Relaxed structures from a DFT study of Ge on Al's site at the prismatic stacking fault on (11-20) in AlN (P63mc)

They can include metastable forms and reference structures, such as a clean host or a free molecule. Learned potentials proposed many of the starting structures, and made any amorphous part.

A guest at one site (Al119GeN120, charge +1), relaxed in r2SCAN:
240
Lattice="9.9579 0 0 0 10.7633 0 -2.4895 0 23.4933" pbc="T T T"
Al 0.014 0.897 0.715
N 3.093 0.897 0.718
Al 4.993 0.897 0.715
N 8.072 0.897 0.719
N 0.604 4.485 0.719
Al 2.504 4.485 0.715
N 5.583 4.485 0.719
Al 7.482 4.485 0.715
Al 0.014 6.279 0.715
N 3.093 6.279 0.719
Al 4.993 6.279 0.715
N 8.072 6.279 0.719
N 0.604 9.867 0.719
Al 2.504 9.867 0.715
N 5.583 9.867 0.719
Al 7.482 9.867 0.715
N 0.603 1.795 2.275
Al 2.503 1.795 2.266
N 5.581 1.794 2.274
Al 7.481 1.795 2.267
Al 0.013 3.588 2.267
N 3.092 3.588 2.273
Al 4.992 3.588 2.267
N 8.071 3.588 2.274
N 0.603 7.176 2.274
Al 2.503 7.176 2.267
N 5.581 7.176 2.273
Al 7.481 7.176 2.267
Al 0.013 8.969 2.266
N 3.092 8.97 2.273
Al 4.992 8.969 2.267
N 8.071 8.97 2.274
Al 0.012 0.896 3.819
N 3.089 0.899 3.828
Al 4.99 0.896 3.819
N 8.07 0.898 3.829
N 0.601 4.483 3.829
Al 2.502 4.487 3.819
N 5.58 4.484 3.827
Al 7.479 4.487 3.819
Al 0.011 6.277 3.82
N 3.09 6.28 3.826
Al 4.99 6.278 3.82
N 8.07 6.28 3.827
N 0.601 9.867 3.828
Al 2.501 9.868 3.818
N 5.58 9.866 3.827
Al 7.479 9.867 3.819
N 0.6 1.793 5.391
Al 2.502 1.799 5.371
N 5.577 1.791 5.384
Al 7.475 1.799 5.368
Al 0.008 3.588 5.373
N 3.088 3.591 5.382
Al 4.989 3.587 5.373
N 8.067 3.591 5.383
N 0.6 7.172 5.384
Al 2.5 7.177 5.372
N 5.578 7.173 5.382
Al 7.478 7.177 5.373
Al 0.009 8.963 5.367
N 3.087 8.973 5.382
Al 4.988 8.965 5.37
N 8.067 8.973 5.384
Al -0.005 0.872 6.902
N 3.082 0.907 6.937
Al 4.984 0.886 6.922
N 8.065 0.905 6.938
N 0.599 4.471 6.94
Al 2.5 4.496 6.923
N 5.576 4.476 6.935
Al 7.473 4.498 6.922
Al 0.008 6.269 6.926
N 3.085 6.287 6.934
Al 4.985 6.269 6.925
N 8.068 6.287 6.935
N 0.596 9.86 6.934
Al 2.498 9.874 6.921
N 5.572 9.859 6.934
Al 7.467 9.873 6.922
N 0.604 1.78 8.504
Al 2.529 1.82 8.484
N 5.582 1.783 8.489
Al 7.461 1.829 8.462
Al -0.002 3.597 8.493
N 3.092 3.597 8.485
Al 4.987 3.574 8.488
N 8.072 3.596 8.487
N 0.605 7.172 8.49
Al 2.5 7.192 8.486
N 5.581 7.168 8.483
Al 7.472 7.19 8.484
Al -0.003 8.936 8.46
Al 4.984 8.944 8.48
N 3.089 8.979 8.483
N 8.07 8.98 8.486
Ge -0.002 0.888 10.009
Al 4.988 0.893 10.008
N 3.093 0.959 10.009
N 8.083 0.965 10.007
N 0.607 4.42 10.016
N 5.583 4.422 10.011
Al 2.505 4.493 10.012
Al 7.476 4.494 10.012
Al 0.01 6.275 10.011
N 3.095 6.344 10.011
Al 4.991 6.276 10.01
N 8.073 6.346 10.011
N 0.595 9.826 9.997
N 5.579 9.805 10.009
Al 7.461 9.832 10.014
Al 2.53 9.872 10.004
Al 2.536 0.893 11.815
Al 7.461 0.883 11.84
N 0.608 0.961 11.792
N 5.58 0.958 11.808
N 3.095 4.421 11.811
N 8.075 4.421 11.811
Al 0.011 4.499 11.82
Al 4.991 4.491 11.817
Al 2.505 6.277 11.817
N 5.585 6.344 11.811
Al 7.479 6.276 11.818
N 0.606 6.352 11.81
Al 0.003 9.837 11.835
N 3.087 9.801 11.809
N 8.076 9.805 11.807
Al 4.988 9.862 11.818
Al -0.004 1.835 13.346
N 3.09 1.784 13.334
Al 4.986 1.82 13.341
N 8.072 1.784 13.334
N 0.605 3.599 13.334
Al 2.499 3.571 13.337
N 5.582 3.596 13.337
Al 7.472 3.572 13.337
Al 0.008 7.191 13.343
N 3.095 7.167 13.339
Al 4.987 7.194 13.339
N 8.074 7.168 13.338
Al 2.502 8.943 13.344
Al 7.472 8.943 13.344
N 0.608 8.977 13.342
N 5.583 8.979 13.336
N 0.598 0.905 14.87
Al 2.499 0.886 14.898
N 5.577 0.906 14.885
Al 7.474 0.887 14.902
Al 0.008 4.496 14.9
N 3.088 4.476 14.887
Al 4.987 4.495 14.898
N 8.068 4.476 14.886
N 0.6 6.286 14.889
Al 2.499 6.268 14.899
N 5.578 6.287 14.888
Al 7.476 6.268 14.899
Al 0.006 9.876 14.903
N 3.088 9.859 14.887
Al 4.987 9.876 14.899
N 8.066 9.859 14.885
Al 0.012 1.797 16.445
N 3.089 1.791 16.438
Al 4.99 1.797 16.449
N 8.071 1.791 16.438
N 0.601 3.589 16.438
Al 2.501 3.586 16.448
N 5.58 3.59 16.44
Al 7.479 3.586 16.448
Al 0.012 7.178 16.45
N 3.09 7.173 16.441
Al 4.991 7.178 16.449
N 8.07 7.173 16.44
N 0.601 8.973 16.44
Al 2.502 8.966 16.45
N 5.58 8.973 16.44
Al 7.479 8.966 16.449
N 0.602 0.898 17.991
Al 2.503 0.895 18
N 5.581 0.898 17.994
Al 7.481 0.896 18.001
N -1.887 4.484 17.995
Al 0.013 4.486 18
N 3.092 4.483 17.995
Al 4.992 4.486 18.001
N 0.603 6.279 17.996
Al 2.503 6.277 18.001
N 5.582 6.28 17.996
Al 7.481 6.277 18.001
N -1.887 9.866 17.995
Al 0.013 9.867 18.001
N 3.092 9.866 17.995
Al 4.992 9.868 18.001
N -1.886 1.794 19.549
N 3.093 1.794 19.548
N 0.604 3.588 19.549
N 5.583 3.588 19.549
N -1.886 7.175 19.549
N 3.093 7.175 19.55
N 0.604 8.97 19.549
N 5.583 8.97 19.549
Al 0.014 1.794 19.551
Al 4.993 1.795 19.553
Al 2.503 3.587 19.553
Al 7.482 3.587 19.553
Al 0.014 7.176 19.553
Al 4.993 7.176 19.553
Al 2.504 8.969 19.553
Al 7.482 8.969 19.553
N 0.604 0.897 21.102
Al 2.504 0.897 21.104
N 5.583 0.897 21.104
Al 7.483 0.897 21.105
N -1.885 4.485 21.104
Al 0.015 4.485 21.104
N 3.094 4.485 21.104
Al 4.993 4.485 21.105
N 0.604 6.279 21.104
Al 2.504 6.278 21.105
N 5.583 6.279 21.104
Al 7.483 6.278 21.105
N -1.885 9.867 21.104
Al 0.014 9.867 21.104
N 3.094 9.867 21.104
Al 4.994 9.867 21.105
N -1.885 1.794 22.658
Al 0.015 1.794 22.656
N 3.094 1.794 22.658
Al 4.994 1.794 22.657
N 0.604 3.588 22.658
Al 2.504 3.588 22.656
N 5.583 3.588 22.658
Al 7.483 3.588 22.657
N -1.885 7.176 22.658
Al 0.015 7.176 22.656
N 3.094 7.176 22.658
Al 4.993 7.176 22.657
N 0.604 8.97 22.658
Al 2.504 8.969 22.656
N 5.583 8.97 22.658
Al 7.483 8.97 22.656

A guest at one site (Al119GeN120, charge +1), relaxed in r2SCAN:
240
Lattice="9.9579 0 0 0 10.7633 0 -2.4895 0 23.4933" pbc="T T T"
Al 0.013 0.896 0.713
N 3.092 0.897 0.719
Al 4.992 0.896 0.713
N 8.071 0.897 0.72
N 0.603 4.485 0.721
Al 2.503 4.485 0.713
N 5.581 4.484 0.719
Al 7.481 4.485 0.713
Al 0.013 6.279 0.714
N 3.092 6.278 0.719
Al 4.992 6.278 0.713
N 8.071 6.278 0.72
N 0.602 9.866 0.719
Al 2.502 9.866 0.713
N 5.581 9.866 0.719
Al 7.481 9.866 0.713
N 0.601 1.795 2.274
Al 2.501 1.794 2.265
N 5.58 1.794 2.273
Al 7.479 1.794 2.265
Al 0.012 3.587 2.264
N 3.089 3.588 2.274
Al 4.99 3.587 2.264
N 8.07 3.588 2.275
N 0.601 7.175 2.275
Al 2.501 7.177 2.265
N 5.58 7.175 2.273
Al 7.479 7.177 2.265
Al 0.011 8.969 2.265
N 3.09 8.97 2.273
Al 4.99 8.969 2.265
N 8.07 8.97 2.274
Al 0.009 0.892 3.814
N 3.087 0.898 3.827
Al 4.988 0.894 3.817
N 8.068 0.899 3.828
N 0.6 4.486 3.834
Al 2.502 4.488 3.816
N 5.577 4.484 3.827
Al 7.475 4.488 3.814
Al 0.007 6.28 3.818
N 3.088 6.28 3.827
Al 4.988 6.279 3.818
N 8.067 6.28 3.828
N 0.6 9.864 3.828
Al 2.5 9.867 3.818
N 5.578 9.865 3.826
Al 7.477 9.867 3.819
N 0.597 1.793 5.382
Al 2.5 1.795 5.37
N 5.573 1.792 5.381
Al 7.47 1.794 5.369
Al -0.002 3.572 5.351
N 3.083 3.592 5.382
Al 4.986 3.584 5.369
N 8.065 3.591 5.384
N 0.598 7.167 5.387
Al 2.501 7.18 5.371
N 5.575 7.173 5.383
Al 7.474 7.182 5.37
Al 0.009 8.968 5.372
N 3.086 8.973 5.382
Al 4.986 8.968 5.373
N 8.068 8.973 5.383
Al -0.004 0.876 6.903
N 3.081 0.907 6.934
Al 4.983 0.885 6.922
N 8.064 0.909 6.934
N 0.592 4.468 6.95
Al 2.525 4.497 6.924
N 5.573 4.476 6.936
Al 7.458 4.509 6.902
Al -0.004 6.297 6.932
N 3.081 6.286 6.934
Al 4.983 6.276 6.927
N 8.064 6.286 6.936
N 0.597 9.865 6.936
Al 2.498 9.874 6.927
N 5.574 9.861 6.932
Al 7.47 9.872 6.926
N 0.601 1.806 8.484
Al 2.527 1.813 8.486
N 5.579 1.789 8.482
Al 7.458 1.789 8.487
Ge 0.001 3.572 8.489
N 3.088 3.598 8.481
Al 4.981 3.567 8.486
N 8.083 3.598 8.484
N 0.602 7.17 8.487
Al 2.498 7.202 8.489
N 5.58 7.169 8.483
Al 7.468 7.203 8.489
Al 0.004 8.956 8.487
N 3.092 8.98 8.483
Al 4.985 8.952 8.488
N 8.071 8.98 8.484
Al 0.006 0.884 10.031
Al 4.992 0.893 10.016
N 3.093 0.963 10.009
N 8.077 0.968 10.009
N 0.609 4.431 9.988
N 5.583 4.42 10.003
Al 2.539 4.498 10.011
Al 7.463 4.501 10.029
Al 0 6.311 10.019
N 3.095 6.342 10.008
Al 4.993 6.283 10.012
N 8.071 6.339 10.008
N 0.607 9.814 10.003
N 5.585 9.806 10.008
Al 2.506 9.87 10.012
Al 7.479 9.867 10.014
Al 2.505 0.892 11.822
Al 7.479 0.893 11.823
N 0.607 0.963 11.814
N 5.585 0.961 11.811
N 3.093 4.417 11.807
N 8.073 4.418 11.809
Al -0.001 4.487 11.835
Al 4.992 4.486 11.821
N 0.609 6.322 11.802
Al 2.51 6.275 11.821
N 5.584 6.338 11.81
Al 7.477 6.281 11.825
N 3.096 9.802 11.809
N 8.078 9.804 11.809
Al 0.015 9.868 11.822
Al 4.993 9.868 11.819
Al 0.008 1.812 13.343
N 3.096 1.784 13.339
Al 4.988 1.813 13.34
N 8.074 1.784 13.339
N 0.605 3.594 13.337
Al 2.499 3.563 13.34
N 5.584 3.596 13.337
Al 7.474 3.562 13.343
Al 0.012 7.191 13.338
N 3.095 7.164 13.337
Al 4.988 7.196 13.34
N 8.079 7.165 13.337
Al 2.502 8.947 13.338
Al 7.479 8.948 13.338
N 0.608 8.971 13.334
N 5.587 8.976 13.337
N 0.601 0.901 14.888
Al 2.5 0.884 14.899
N 5.58 0.903 14.888
Al 7.478 0.884 14.899
Al 0.009 4.492 14.901
N 3.089 4.475 14.886
Al 4.988 4.494 14.898
N 8.069 4.475 14.886
N 0.601 6.283 14.885
Al 2.5 6.266 14.899
N 5.58 6.285 14.887
Al 7.478 6.267 14.899
Al 0.01 9.872 14.897
N 3.09 9.856 14.887
Al 4.989 9.874 14.897
N 8.07 9.856 14.886
Al 0.013 1.793 16.448
N 3.092 1.789 16.441
Al 4.992 1.795 16.447
N 8.071 1.79 16.441
N 0.602 3.588 16.441
Al 2.503 3.583 16.447
N 5.581 3.589 16.441
Al 7.481 3.583 16.448
Al 0.013 7.176 16.447
N 3.092 7.171 16.44
Al 4.992 7.177 16.447
N 8.071 7.171 16.44
N 0.603 8.969 16.44
Al 2.503 8.965 16.447
N 5.582 8.971 16.44
Al 7.482 8.965 16.447
N 0.604 0.896 17.996
Al 2.503 0.894 18
N 5.582 0.896 17.996
Al 7.482 0.894 18
N -1.886 4.482 17.996
Al 0.014 4.484 17.999
N 3.093 4.482 17.996
Al 4.993 4.485 17.999
N 0.604 6.278 17.995
Al 2.503 6.276 17.999
N 5.583 6.278 17.996
Al 7.482 6.276 17.999
N -1.886 9.864 17.996
Al 0.014 9.866 17.999
N 3.093 9.864 17.996
Al 4.993 9.866 17.999
N 3.094 1.792 19.55
N 0.604 3.587 19.55
N -1.885 7.174 19.55
N 3.094 7.174 19.55
N 0.604 8.968 19.55
N 5.583 8.968 19.55
N -1.885 1.793 19.55
Al 0.014 1.793 19.551
Al 4.993 1.793 19.551
Al 2.504 3.586 19.551
N 5.583 3.587 19.55
Al 7.483 3.586 19.551
Al 0.015 7.175 19.551
Al 4.993 7.175 19.551
Al 2.504 8.968 19.551
Al 7.483 8.968 19.551
N 0.604 0.896 21.104
Al 2.504 0.896 21.103
N 5.583 0.896 21.105
Al 7.483 0.896 21.103
N -1.885 4.484 21.105
Al 0.014 4.484 21.103
N 3.094 4.484 21.104
Al 4.993 4.484 21.103
N 0.604 6.278 21.104
Al 2.504 6.277 21.103
N 5.583 6.278 21.104
Al 7.483 6.278 21.103
N -1.885 9.866 21.104
Al 0.014 9.866 21.102
N 3.094 9.865 21.104
Al 4.993 9.866 21.103
N -1.886 1.794 22.659
Al 0.014 1.794 22.654
N 3.093 1.793 22.658
Al 4.993 1.794 22.655
N 0.603 3.587 22.658
Al 2.503 3.587 22.655
N 5.583 3.587 22.659
Al 7.482 3.587 22.655
N -1.886 7.175 22.659
Al 0.014 7.175 22.654
N 3.093 7.175 22.658
Al 4.993 7.175 22.655
N 0.603 8.969 22.658
Al 2.503 8.969 22.655
N 5.583 8.969 22.659
Al 7.482 8.969 22.655

A guest at one site (Al119GeN120, charge +1), relaxed in r2SCAN:
240
Lattice="9.9579 0 0 0 10.7633 0 -2.4895 0 23.4933" pbc="T T T"
Al 0.011 0.896 0.71
N 3.089 0.897 0.719
Al 4.989 0.896 0.71
N 8.07 0.897 0.72
N 0.601 4.484 0.72
Al 2.501 4.485 0.71
N 5.579 4.484 0.719
Al 7.479 4.486 0.71
Al 0.011 6.277 0.711
N 3.09 6.278 0.718
Al 4.99 6.278 0.711
N 8.069 6.278 0.719
N 0.6 9.867 0.72
Al 2.501 9.866 0.711
N 5.579 9.866 0.719
Al 7.479 9.866 0.711
N 0.599 1.795 2.28
Al 2.501 1.796 2.262
N 5.576 1.793 2.274
Al 7.474 1.796 2.259
Al 0.007 3.589 2.263
N 3.088 3.588 2.272
Al 4.988 3.588 2.264
N 8.066 3.588 2.273
N 0.599 7.173 2.274
Al 2.5 7.175 2.264
N 5.578 7.174 2.273
Al 7.477 7.175 2.264
Al 0.008 8.964 2.259
N 3.087 8.969 2.273
Al 4.987 8.967 2.262
N 8.067 8.97 2.274
Al -0.003 0.881 3.796
N 3.082 0.898 3.827
Al 4.985 0.893 3.815
N 8.064 0.897 3.828
N 0.598 4.477 3.829
Al 2.5 4.487 3.816
N 5.575 4.483 3.826
Al 7.473 4.489 3.815
Al 0.008 6.277 3.818
N 3.085 6.279 3.826
Al 4.986 6.278 3.818
N 8.067 6.279 3.827
N 0.596 9.865 3.826
Al 2.499 9.865 3.816
N 5.572 9.865 3.825
Al 7.469 9.864 3.815
N 0.592 1.78 5.397
Al 2.527 1.797 5.372
N 5.572 1.789 5.384
Al 7.458 1.81 5.35
Al -0.004 3.612 5.376
N 3.081 3.588 5.38
Al 4.984 3.591 5.374
N 8.064 3.588 5.381
N 0.596 7.178 5.384
Al 2.499 7.175 5.374
N 5.573 7.174 5.38
Al 7.471 7.173 5.373
Al -0.004 8.954 5.351
N 3.081 8.973 5.381
Al 4.984 8.964 5.37
N 8.063 8.974 5.381
Ge -0.006 0.886 6.927
N 3.081 0.904 6.931
Al 4.98 0.887 6.929
N 8.073 0.904 6.931
N 0.595 4.477 6.931
Al 2.497 4.498 6.928
N 5.571 4.477 6.93
Al 7.465 4.499 6.928
Al 0.001 6.273 6.929
N 3.083 6.287 6.931
Al 4.982 6.271 6.929
N 8.063 6.287 6.931
Al 7.455 9.846 6.929
N 0.592 9.877 6.931
Al 2.526 9.872 6.929
N 5.57 9.862 6.931
N 0.6 1.778 8.459
Al 2.525 1.818 8.488
N 5.579 1.783 8.477
Al 7.458 1.831 8.515
Al -0.003 3.593 8.485
N 3.091 3.596 8.479
Al 4.985 3.573 8.489
N 8.071 3.596 8.479
N 0.604 7.17 8.479
Al 2.499 7.193 8.49
N 5.581 7.167 8.482
Al 7.471 7.191 8.491
Al -0.005 8.935 8.516
Al 4.983 8.945 8.495
N 3.088 8.979 8.481
N 8.071 8.98 8.481
Al 0.007 0.886 10.031
Al 4.99 0.893 10.017
N 3.09 0.962 10.007
N 8.079 0.96 10.005
N 0.611 4.407 10.008
N 5.587 4.42 10.007
Al 2.509 4.487 10.016
Al 7.481 4.491 10.016
Al 0.016 6.271 10.015
N 3.096 6.339 10.007
Al 4.993 6.275 10.014
N 8.08 6.341 10.006
N 0.606 9.812 10.005
N 5.583 9.805 10.007
Al 2.505 9.869 10.016
Al 7.476 9.867 10.017
Al 2.506 0.894 11.823
Al 7.482 0.894 11.823
N 0.609 0.962 11.811
N 5.587 0.961 11.809
N 3.1 4.419 11.811
N 8.078 4.42 11.81
Al 0.015 4.484 11.822
Al 4.996 4.487 11.82
N 0.61 6.337 11.808
Al 2.507 6.274 11.82
N 5.589 6.341 11.809
Al 7.485 6.276 11.82
N 3.097 9.804 11.81
N 8.078 9.804 11.809
Al 0.015 9.866 11.825
Al 4.994 9.868 11.821
Al 0.011 1.817 13.342
N 3.098 1.785 13.339
Al 4.99 1.816 13.339
N 8.077 1.785 13.338
N 0.609 3.596 13.339
Al 2.502 3.566 13.339
N 5.588 3.596 13.339
Al 7.479 3.566 13.338
Al 0.012 7.194 13.337
N 3.098 7.166 13.337
Al 4.991 7.196 13.337
N 8.078 7.167 13.337
Al 2.502 8.946 13.339
Al 7.48 8.947 13.338
N 0.61 8.976 13.338
N 5.588 8.978 13.338
N 0.602 0.903 14.888
Al 2.501 0.886 14.897
N 5.581 0.904 14.888
Al 7.479 0.886 14.897
Al 0.012 4.494 14.897
N 3.092 4.476 14.888
Al 4.991 4.495 14.896
N 8.071 4.476 14.888
N 0.603 6.286 14.887
Al 2.501 6.268 14.896
N 5.582 6.286 14.887
Al 7.48 6.268 14.896
Al 0.011 9.875 14.897
N 3.092 9.858 14.887
Al 4.99 9.876 14.897
N 8.071 9.858 14.887
Al 0.014 1.796 16.446
N 3.093 1.791 16.441
Al 4.993 1.796 16.446
N 8.072 1.791 16.441
N 0.604 3.59 16.441
Al 2.504 3.585 16.446
N 5.583 3.59 16.441
Al 7.483 3.585 16.445
Al 0.014 7.177 16.445
N 3.093 7.172 16.441
Al 4.993 7.178 16.445
N 8.072 7.172 16.441
N 0.604 8.971 16.441
Al 2.504 8.966 16.446
N 5.583 8.972 16.441
Al 7.483 8.966 16.445
N 0.604 0.897 17.997
Al 2.504 0.895 17.998
N 5.583 0.897 17.997
Al 7.483 0.895 17.998
N -1.885 4.483 17.996
Al 0.014 4.485 17.997
N 3.094 4.483 17.997
Al 4.993 4.486 17.997
N 0.604 6.279 17.996
Al 2.504 6.277 17.997
N 5.583 6.279 17.996
Al 7.483 6.277 17.997
N -1.885 9.865 17.996
Al 0.014 9.867 17.997
N 3.093 9.865 17.996
Al 4.993 9.867 17.997
Al 0.014 1.794 19.549
Al 4.993 1.794 19.549
Al 2.504 3.587 19.549
Al 7.483 3.587 19.549
Al 0.014 7.176 19.549
Al 4.993 7.176 19.549
Al 2.504 8.968 19.549
Al 7.483 8.969 19.549
N -1.885 1.793 19.551
N 3.093 1.793 19.55
N 0.604 3.587 19.55
N 5.583 3.588 19.55
N -1.886 7.175 19.55
N 3.093 7.175 19.55
N 0.604 8.969 19.55
N 5.583 8.969 19.55
N 0.603 0.897 21.105
Al 2.503 0.896 21.101
N 5.582 0.897 21.105
Al 7.482 0.896 21.101
N -1.886 4.485 21.105
Al 0.014 4.485 21.1
N 3.093 4.484 21.104
Al 4.992 4.485 21.1
N 0.603 6.278 21.104
Al 2.503 6.278 21.1
N 5.582 6.278 21.104
Al 7.482 6.278 21.101
N -1.886 9.866 21.105
Al 0.014 9.866 21.1
N 3.093 9.866 21.104
Al 4.992 9.866 21.1
N -1.887 1.794 22.66
Al 0.013 1.794 22.652
N 3.092 1.793 22.659
Al 4.991 1.794 22.652
N 0.602 3.587 22.658
Al 2.502 3.587 22.652
N 5.581 3.587 22.659
Al 7.481 3.588 22.652
N -1.887 7.175 22.659
Al 0.013 7.175 22.652
N 3.092 7.175 22.658
Al 4.991 7.175 22.652
N 0.602 8.969 22.658
Al 2.502 8.968 22.652
N 5.581 8.969 22.659
Al 7.481 8.969 22.652

A guest at one site (Al119GeN120, charge +1), relaxed in r2SCAN:
240
Lattice="9.9579 0 0 0 10.7633 0 -2.4895 0 23.4933" pbc="T T T"
Al 0.009 0.892 0.706
N 3.087 0.896 0.72
Al 4.988 0.894 0.709
N 8.068 0.897 0.721
N 0.6 4.485 0.727
Al 2.502 4.486 0.709
N 5.577 4.483 0.721
Al 7.475 4.486 0.707
Al 0.007 6.28 0.71
N 3.088 6.278 0.719
Al 4.988 6.279 0.711
N 8.067 6.278 0.721
N 0.6 9.864 0.721
Al 2.5 9.865 0.711
N 5.578 9.865 0.72
Al 7.477 9.865 0.711
Al -0.002 3.572 2.244
N 0.597 1.793 2.274
Al 2.499 1.791 2.263
N 5.573 1.793 2.273
Al 7.469 1.79 2.262
N 3.083 3.588 2.274
Al 4.986 3.584 2.262
N 8.065 3.587 2.276
N 0.599 7.168 2.277
Al 2.501 7.176 2.263
N 5.575 7.174 2.274
Al 7.473 7.179 2.262
Al 0.009 8.968 2.265
N 3.085 8.969 2.274
Al 4.986 8.969 2.265
N 8.068 8.969 2.274
Al -0.003 0.883 3.798
N 3.082 0.898 3.827
Al 4.985 0.893 3.818
N 8.064 0.9 3.827
N 0.593 4.473 3.843
Al 2.528 4.486 3.82
N 5.572 4.481 3.829
Al 7.459 4.499 3.798
Al -0.003 6.303 3.824
N 3.082 6.277 3.826
Al 4.985 6.283 3.822
N 8.064 6.277 3.827
N 0.597 9.869 3.83
Al 2.499 9.863 3.822
N 5.574 9.866 3.826
Al 7.472 9.861 3.821
N 0.593 1.81 5.38
Al 2.528 1.793 5.378
N 5.572 1.794 5.38
Al 7.458 1.767 5.378
Ge -0.002 3.585 5.378
N 3.082 3.59 5.38
Al 4.982 3.585 5.378
N 8.074 3.59 5.38
N 0.595 7.171 5.38
Al 2.499 7.18 5.378
N 5.571 7.172 5.38
Al 7.468 7.181 5.378
Al 0.004 8.97 5.378
N 3.084 8.971 5.38
Al 4.984 8.969 5.378
N 8.063 8.971 5.38
N 3.081 0.905 6.93
Al 4.983 0.884 6.937
N 8.064 0.907 6.93
N 0.593 4.466 6.915
Al 2.526 4.495 6.934
N 5.572 4.474 6.928
Al -0.005 6.295 6.931
N 3.082 6.284 6.931
Al 4.983 6.274 6.932
N 8.064 6.284 6.93
N 0.597 9.863 6.927
Al 2.498 9.872 6.932
N 5.574 9.859 6.931
Al 7.47 9.87 6.934
Al -0.005 0.875 6.956
Al 7.457 4.508 6.957
N 0.604 1.784 8.481
Al 2.5 1.812 8.496
N 5.581 1.784 8.482
Al 7.469 1.812 8.497
Al -0.003 3.55 8.517
N 3.091 3.597 8.48
Al 4.985 3.563 8.497
N 8.072 3.596 8.479
N 0.606 7.161 8.477
Al 2.501 7.198 8.495
N 5.583 7.165 8.48
Al 7.473 7.2 8.497
Al 0.009 8.948 8.494
Al 4.986 8.948 8.493
N 3.093 8.978 8.481
N 8.075 8.978 8.48
Al 0.017 0.888 10.02
Al 4.995 0.891 10.017
N 3.098 0.959 10.008
N 8.08 0.959 10.007
N 0.612 4.428 10
N 5.588 4.422 10.007
Al 2.51 4.491 10.016
Al 7.482 4.489 10.019
Al 0.014 6.28 10.017
N 3.1 6.341 10.008
Al 4.996 6.277 10.016
N 8.078 6.34 10.007
N 0.611 9.8 10.008
N 5.589 9.802 10.008
Al 2.508 9.867 10.016
Al 7.485 9.868 10.015
Al 2.508 0.892 11.82
Al 7.486 0.893 11.82
N 0.612 0.958 11.812
N 5.591 0.959 11.811
N 3.1 4.421 11.811
N 8.081 4.42 11.81
Al 0.019 4.489 11.819
Al 4.997 4.487 11.82
N 0.612 6.341 11.81
Al 2.509 6.277 11.82
N 5.591 6.341 11.811
Al 7.486 6.276 11.82
N 3.101 9.802 11.812
N 8.081 9.802 11.811
Al 0.019 9.866 11.821
Al 4.998 9.867 11.82
Al 0.013 1.814 13.337
N 3.1 1.784 13.339
Al 4.992 1.814 13.337
N 8.079 1.784 13.339
N 0.611 3.596 13.337
Al 2.503 3.565 13.337
N 5.59 3.596 13.338
Al 7.482 3.565 13.337
Al 0.014 7.196 13.338
N 3.1 7.166 13.34
Al 4.993 7.196 13.338
N 8.08 7.166 13.339
Al 2.504 8.947 13.338
Al 7.482 8.947 13.338
N 0.611 8.976 13.34
N 5.59 8.977 13.34
N 0.604 0.904 14.889
Al 2.502 0.886 14.895
N 5.583 0.904 14.889
Al 7.481 0.886 14.895
Al 0.013 4.494 14.895
N 3.093 4.476 14.889
Al 4.992 4.494 14.895
N 8.072 4.476 14.888
N 0.604 6.285 14.889
Al 2.502 6.267 14.896
N 5.583 6.285 14.889
Al 7.481 6.268 14.896
Al 0.013 9.875 14.896
N 3.093 9.858 14.889
Al 4.992 9.876 14.896
N 8.072 9.858 14.889
Al 0.015 1.796 16.444
N 3.094 1.79 16.442
Al 4.994 1.796 16.444
N 8.073 1.79 16.442
N 0.604 3.589 16.442
Al 2.505 3.584 16.444
N 5.583 3.589 16.442
Al 7.484 3.584 16.444
Al 0.015 7.177 16.444
N 3.094 7.172 16.442
Al 4.994 7.177 16.444
N 8.073 7.172 16.442
N 0.605 8.971 16.442
Al 2.505 8.966 16.444
N 5.584 8.971 16.442
Al 7.484 8.966 16.444
N 0.604 0.897 17.997
Al 2.504 0.895 17.996
N 5.583 0.897 17.998
Al 7.483 0.895 17.996
N -1.885 4.483 17.998
Al 0.015 4.485 17.996
N 3.094 4.483 17.998
Al 4.994 4.485 17.996
N 0.604 6.279 17.997
Al 2.504 6.277 17.996
N 5.583 6.279 17.998
Al 7.483 6.277 17.996
N -1.885 9.865 17.998
Al 0.015 9.867 17.996
N 3.094 9.865 17.998
Al 4.994 9.867 17.996
Al 0.014 1.794 19.548
Al 4.993 1.794 19.548
Al 2.504 3.586 19.548
Al 7.483 3.587 19.548
Al 0.014 7.175 19.548
Al 4.993 7.175 19.548
Al 2.504 8.968 19.548
Al 7.483 8.968 19.548
N -1.886 1.793 19.552
N 3.093 1.793 19.551
N 0.604 3.587 19.551
N 5.583 3.587 19.552
N -1.886 7.175 19.552
N 3.093 7.174 19.551
N 0.604 8.969 19.551
N 5.583 8.969 19.552
N 0.603 0.896 21.105
Al 2.502 0.895 21.099
N 5.582 0.896 21.106
Al 7.481 0.896 21.099
N -1.887 4.484 21.107
Al 0.014 4.485 21.099
N 3.092 4.484 21.106
Al 4.992 4.485 21.099
N 0.603 6.278 21.105
Al 2.502 6.278 21.1
N 5.582 6.278 21.106
Al 7.481 6.278 21.1
N -1.887 9.866 21.106
Al 0.013 9.866 21.1
N 3.092 9.865 21.105
Al 4.992 9.866 21.1
N -1.888 1.794 22.66
Al 0.012 1.793 22.651
N 3.09 1.793 22.659
Al 4.99 1.793 22.651
N 0.6 3.587 22.66
Al 2.5 3.586 22.651
N 5.581 3.587 22.661
Al 7.48 3.587 22.651
N -1.888 7.174 22.661
Al 0.012 7.176 22.651
N 3.09 7.174 22.659
Al 4.99 7.176 22.651
N 0.601 8.969 22.659
Al 2.501 8.968 22.652
N 5.58 8.969 22.66
Al 7.48 8.968 22.651
